Relaxed structures: TiB2 on ZnTe(110)

The contact is strained to fit the semiconductor's face, in one or more orientations, and the learned potential PET-MAD chose the terminations. DFT then relaxed each cell, with the semiconductor's middle held.

A periodic cell with two interfaces (B80Te41Ti48Zn37), relaxed in r2SCAN:
206
Lattice="0 6.1147 0 -12.9711 0 0 -5.398 -1.5306 43.5769" pbc="T T T"
Zn -12.971 0 1.081
Zn -8.647 0 1.081
Zn -4.324 0 1.081
Te -10.809 1.529 1.081
Te -6.486 1.529 1.081
Te -2.162 1.529 1.081
Zn -10.809 3.057 3.243
Zn -6.486 3.057 3.243
Zn -2.162 3.057 3.243
Te -12.971 4.586 3.243
Te -8.647 4.586 3.243
Te -4.324 4.586 3.243
Zn -12.971 0 5.405
Zn -8.647 0 5.405
Zn -4.324 0 5.405
Te -10.809 1.529 5.405
Te -6.486 1.529 5.405
Te -2.162 1.529 5.405
Zn -10.834 3.107 7.524
Zn -6.45 3.07 7.548
Te -8.643 4.539 7.518
Zn -2.16 3.033 7.608
Te -12.998 4.601 7.572
Te -4.291 4.604 7.605
Zn -8.67 -0.034 9.624
Zn -13.049 0.106 9.632
Te -6.499 1.457 9.614
Te -10.805 1.553 9.642
Zn -4.256 0.071 9.751
Te -2.133 1.715 9.93
Te -9.66 5.041 11.953
Zn -11.009 2.163 12.22
Te -13.515 5.087 12.202
Te -4.292 5.101 12.244
Zn -13.684 2.031 12.5
Te -7.188 2.006 12.651
Ti -12.152 0.444 14.216
Ti -8.897 0.414 14.218
Ti -2.429 0.4 14.181
Ti -12.162 3.568 14.229
Ti -8.892 3.584 14.232
Ti -2.432 3.617 14.19
Ti -5.586 0.436 14.267
Ti -5.587 3.581 14.265
B -13.768 2.007 15.008
B -10.503 2.003 14.999
B -4.013 2.009 15.021
B -7.246 5.063 15.043
B -7.259 2.009 15.072
B -13.779 5.063 15.117
B -10.541 5.058 15.07
B -4 5.061 15.157
B -13.774 0.485 15.893
B -10.519 0.479 15.888
B -7.255 0.472 15.907
B -4.002 0.486 15.924
B -13.776 3.527 15.898
B -10.52 3.526 15.89
B -7.253 3.541 15.909
B -4.004 3.526 15.927
Ti -12.137 2.003 16.773
Ti -8.897 2.005 16.771
Ti -5.631 2.005 16.794
Ti -2.398 2.006 16.777
Ti -12.144 5.063 16.785
Ti -8.893 5.062 16.783
Ti -5.633 5.064 16.809
Ti -2.398 5.064 16.81
B -13.754 0.485 17.673
B -10.513 0.481 17.662
B -7.267 0.481 17.67
B -4.018 0.484 17.691
B -13.754 3.526 17.674
B -10.513 3.527 17.663
B -7.267 3.53 17.671
B -4.018 3.526 17.692
B -13.752 2.005 18.536
B -10.515 2.004 18.528
B -7.269 2.005 18.535
B -13.755 5.063 18.533
B -10.514 5.062 18.526
B -7.269 5.063 18.535
B -4.016 5.063 18.549
B -4.019 2.006 18.551
Ti -15.373 0.479 19.416
Ti -12.13 0.476 19.404
Ti -8.89 0.476 19.4
Ti -5.645 0.476 19.415
Ti -15.372 3.531 19.418
Ti -12.13 3.533 19.403
Ti -8.89 3.534 19.403
Ti -5.646 3.533 19.415
B -13.75 2.005 20.284
B -10.508 2.005 20.28
B -7.27 2.005 20.287
B -4.025 2.005 20.297
B -13.749 5.062 20.283
B -10.51 5.062 20.279
B -7.27 5.062 20.286
B -4.023 5.063 20.296
B -13.751 0.476 21.142
B -10.509 0.476 21.142
B -7.268 0.476 21.15
B -13.748 3.535 21.143
B -10.509 3.534 21.143
B -4.025 0.476 21.155
B -7.27 3.534 21.151
B -4.025 3.535 21.157
Ti -15.371 2.006 22.027
Ti -12.128 2.002 22.018
Ti -8.89 2.005 22.024
Ti -5.649 2.005 22.036
Ti -15.371 5.063 22.028
Ti -12.127 5.066 22.015
Ti -8.89 5.063 22.024
Ti -5.649 5.063 22.033
B -13.745 0.477 22.887
B -10.508 0.477 22.893
B -7.275 0.476 22.903
B -4.027 0.477 22.904
B -13.742 3.534 22.888
B -10.511 3.535 22.895
B -7.273 3.534 22.904
B -4.027 3.535 22.904
B -13.744 1.998 23.744
B -13.744 5.071 23.746
B -10.511 1.997 23.756
B -7.273 1.999 23.767
B -4.025 2.002 23.766
B -10.511 5.072 23.757
B -7.273 5.067 23.768
B -4.026 5.068 23.767
Ti -15.359 0.478 24.64
Ti -15.36 3.535 24.625
Ti -12.126 3.536 24.623
Ti -8.903 3.535 24.645
Ti -5.652 3.534 24.649
Ti -12.125 0.477 24.656
Ti -8.896 0.476 24.658
Ti -5.656 0.477 24.661
B -13.731 1.997 25.507
B -10.532 1.999 25.533
B -7.278 1.999 25.54
B -4.011 2.013 25.525
B -13.728 5.073 25.511
B -10.531 5.072 25.538
B -7.278 5.066 25.542
B -4.013 5.058 25.529
B -13.728 3.533 26.276
B -10.535 3.535 26.312
B -13.741 0.48 26.414
B -10.525 0.479 26.423
B -7.261 0.475 26.431
B -4.018 0.481 26.362
B -7.3 3.531 26.36
B -4.004 3.535 26.391
Ti -8.919 2.041 27.2
Ti -15.316 2.052 27.168
Ti -12.159 2.089 27.241
Ti -5.65 2.055 27.2
Ti -15.314 5.022 27.167
Ti -8.909 5.03 27.215
Ti -5.657 5.002 27.214
Ti -12.155 4.985 27.25
Te -3.948 0.476 28.781
Zn -10.44 0.504 28.925
Zn -7.766 0.639 29.21
Te -14.022 3.573 29.186
Te -10.273 3.557 29.225
Te -6.419 3.51 29.478
Te -11.862 0.181 31.473
Zn -13.995 4.662 31.669
Te -16.236 -0.07 31.818
Te -7.56 0.026 31.785
Zn -5.43 4.545 31.809
Zn -9.803 4.692 31.788
Zn -11.879 1.517 33.777
Te -14.024 3.062 33.8
Te -9.75 3.077 33.849
Zn -16.184 1.524 33.899
Zn -7.589 1.577 33.906
Te -5.397 3.009 33.92
Te -16.187 -0.018 36.042
Te -11.893 0.016 35.978
Te -7.578 -0.006 36.023
Zn -14.025 4.562 35.989
Zn -9.748 4.596 36.021
Zn -5.398 4.603 36.025
Zn -16.207 1.527 38.172
Zn -11.884 1.527 38.172
Zn -7.56 1.527 38.172
Te -14.045 3.055 38.172
Te -9.722 3.055 38.172
Te -5.398 3.055 38.172
Te -16.207 -0.002 40.334
Te -11.884 -0.002 40.334
Te -7.56 -0.002 40.334
Zn -14.045 4.584 40.334
Zn -9.722 4.584 40.334
Zn -5.398 4.584 40.334
Zn -16.207 1.527 42.496
Zn -11.884 1.527 42.496
Zn -7.56 1.527 42.496
Te -14.045 3.055 42.496
Te -9.722 3.055 42.496
Te -5.398 3.055 42.496
